Relaxed surfaces of Ru2NbSn (I4/mmm)

Miller indices refer to the conventional cell with roughly a = 4.4 Å, c = 6.8 Å. A slab's termination, or an adsorbate's site, needn't be the most stable one. Unless it was free, the lattice is the bulk crystal's, which may come from another functional.

A (112) slab (4 Nb, 8 Ru and 4 Sn atoms), relaxed in RPBE:
16
Lattice="4.6676 0 0 0 6.1454 0 0 0 21.719" pbc="T T F"
Sn 0.466 3.073 7.077
Nb 0.466 0 7.575
Ru 2.799 1.573 7.589
Ru 2.799 4.573 7.589
Nb 2.8 3.073 9.609
Ru 0.466 1.547 9.658
Ru 0.466 4.599 9.658
Sn 2.8 0 9.767
Sn 0.467 3.073 11.952
Nb 0.467 0 12.109
Ru 2.801 1.526 12.061
Ru 2.801 4.619 12.061
Ru 0.467 1.5 14.13
Nb 2.801 3.073 14.144
Ru 0.467 4.645 14.13
Sn 2.801 0 14.642

A (112) slab with C added as an adsorbate (1 C, 8 Nb, 16 Ru and 8 Sn atoms), relaxed in RPBE with the first 16 atoms held:
33
Lattice="4.6676 6.1454 0 -4.6676 6.1454 0 0 0 21.719" pbc="T T F"
Sn 0.466 3.073 5.827
Sn 0.466 9.218 5.827
Ru -1.868 4.573 6.339
Ru 2.799 4.573 6.339
Nb -4.202 6.145 6.325
Nb 0.466 6.145 6.325
Ru -1.868 7.718 6.339
Ru 2.799 7.718 6.339
Ru 0.466 1.547 8.408
Nb -1.867 3.073 8.359
Ru 0.466 4.599 8.408
Ru 0.466 7.692 8.408
Nb -1.867 9.218 8.359
Ru 0.466 10.744 8.408
Sn -1.868 6.145 8.517
Sn 2.8 6.145 8.517
Sn 0.403 3.073 10.706
Sn 0.381 9.218 10.706
Ru -1.932 4.614 10.834
Ru 2.706 4.624 10.803
Nb -4.246 6.136 10.804
Nb 0.423 6.155 10.805
Ru -1.963 7.667 10.803
Ru 2.737 7.677 10.834
Ru 0.334 7.577 12.86
Nb -1.865 9.219 12.946
Ru 0.334 10.858 12.86
Ru 0.221 1.614 12.99
Nb -2.085 3.075 12.972
Ru 0.216 4.533 12.992
Sn -2.024 6.146 13.367
Sn 2.646 6.148 13.365
C 0.995 3.075 14.011

A (112) slab with O added as an adsorbate (8 Nb, 1 O, 16 Ru and 8 Sn atoms), relaxed in RPBE with the first 16 atoms held:
33
Lattice="4.6676 6.1454 0 -4.6676 6.1454 0 0 0 21.719" pbc="T T F"
Sn 0.466 3.073 5.827
Sn 0.466 9.218 5.827
Ru -1.868 4.573 6.339
Ru 2.799 4.573 6.339
Nb -4.202 6.145 6.325
Nb 0.466 6.145 6.325
Ru -1.868 7.718 6.339
Ru 2.799 7.718 6.339
Ru 0.466 1.547 8.408
Nb -1.867 3.073 8.359
Ru 0.466 4.599 8.408
Ru 0.466 7.692 8.408
Nb -1.867 9.218 8.359
Ru 0.466 10.744 8.408
Sn -1.868 6.145 8.517
Sn 2.8 6.145 8.517
Sn 0.537 3.073 10.713
Ru 2.8 4.652 10.739
Ru -1.868 7.638 10.739
Sn 0.396 9.218 10.713
Ru -1.868 4.584 10.797
Nb -4.201 6.145 10.844
Nb 0.466 6.146 10.844
Ru 2.8 7.707 10.797
Ru 0.466 1.492 12.858
Nb -1.868 3.073 12.883
Ru 0.466 4.654 12.858
Ru 0.467 7.637 12.857
Ru 0.467 10.799 12.857
Sn -1.868 6.127 13.311
Sn 2.8 6.164 13.311
Nb -1.868 9.218 13.379
O -1.868 9.218 15.112

A (112) slab with O added as an adsorbate (8 Nb, 1 O, 16 Ru and 8 Sn atoms), relaxed in RPBE with the first 16 atoms held:
33
Lattice="4.6676 6.1454 0 -4.6676 6.1454 0 0 0 21.719" pbc="T T F"
Sn 0.466 3.073 5.827
Sn 0.466 9.218 5.827
Ru -1.868 4.573 6.339
Ru 2.799 4.573 6.339
Nb -4.202 6.145 6.325
Nb 0.466 6.145 6.325
Ru -1.868 7.718 6.339
Ru 2.799 7.718 6.339
Ru 0.466 1.547 8.408
Nb -1.867 3.073 8.359
Ru 0.466 4.599 8.408
Ru 0.466 7.692 8.408
Nb -1.867 9.218 8.359
Ru 0.466 10.744 8.408
Sn -1.868 6.145 8.517
Sn 2.8 6.145 8.517
Sn 0.494 3.09 10.683
Sn 0.429 9.219 10.707
Ru -1.864 4.619 10.798
Ru 2.787 4.641 10.828
Nb -4.211 6.166 10.832
Ru -1.861 7.665 10.759
Ru 2.785 7.705 10.781
Nb 0.455 6.144 10.905
Ru 0.475 1.481 12.798
Nb -1.9 3.128 12.912
Ru 0.462 7.609 12.892
Ru 0.447 10.778 12.874
Ru 0.292 4.455 12.963
Nb -1.835 9.242 13.07
Sn -1.89 6.144 13.35
Sn 2.832 6.237 13.284
O 1.705 3.703 14.403

A (112) slab with O added as an adsorbate (8 Nb, 1 O, 16 Ru and 8 Sn atoms), relaxed in RPBE with the first 16 atoms held:
33
Lattice="4.6676 6.1454 0 -4.6676 6.1454 0 0 0 21.719" pbc="T T F"
Sn 0.466 3.073 5.827
Sn 0.466 9.218 5.827
Ru -1.868 4.573 6.339
Ru 2.799 4.573 6.339
Nb -4.202 6.145 6.325
Nb 0.466 6.145 6.325
Ru -1.868 7.718 6.339
Ru 2.799 7.718 6.339
Ru 0.466 1.547 8.408
Nb -1.867 3.073 8.359
Ru 0.466 4.599 8.408
Ru 0.466 7.692 8.408
Nb -1.867 9.218 8.359
Ru 0.466 10.744 8.408
Sn -1.868 6.145 8.517
Sn 2.8 6.145 8.517
Sn 0.481 3.073 10.664
Sn 0.505 9.218 10.695
Ru -1.832 4.619 10.803
Ru 2.817 4.62 10.813
Ru -1.851 7.671 10.813
Ru 2.836 7.672 10.803
Nb 0.493 6.135 10.862
Nb -4.175 6.156 10.862
Ru 0.602 1.645 12.905
Ru 0.602 4.501 12.905
Ru 0.509 7.626 12.881
Nb -1.758 9.218 12.936
Ru 0.509 10.811 12.881
Nb -1.931 3.073 12.979
Sn 2.83 6.106 13.334
Sn -1.838 6.185 13.334
O -0.487 3.073 14.219

A (112) slab (8 Nb, 16 Ru and 8 Sn atoms), relaxed in RPBE with the first 16 atoms held:
32
Lattice="4.6676 6.1454 0 -4.6676 6.1454 0 0 0 21.719" pbc="T T F"
Sn 0.466 3.073 5.827
Sn 0.466 9.218 5.827
Ru -1.868 4.573 6.339
Ru 2.799 4.573 6.339
Nb -4.202 6.145 6.325
Nb 0.466 6.145 6.325
Ru -1.868 7.718 6.339
Ru 2.799 7.718 6.339
Ru 0.466 1.547 8.408
Nb -1.867 3.073 8.359
Ru 0.466 4.599 8.408
Ru 0.466 7.692 8.408
Nb -1.867 9.218 8.359
Ru 0.466 10.744 8.408
Sn -1.868 6.145 8.517
Sn 2.8 6.145 8.517
Sn 0.466 3.073 10.705
Sn 0.467 9.218 10.705
Ru -1.868 4.62 10.81
Ru 2.8 4.621 10.812
Ru -1.868 7.67 10.812
Ru 2.8 7.67 10.81
Nb -4.201 6.145 10.86
Nb 0.466 6.146 10.86
Ru 0.467 1.501 12.884
Nb -1.868 3.073 12.897
Ru 0.467 4.645 12.884
Ru 0.466 7.646 12.884
Nb -1.868 9.218 12.896
Ru 0.466 10.79 12.884
Sn -1.868 6.144 13.39
Sn 2.8 6.146 13.39
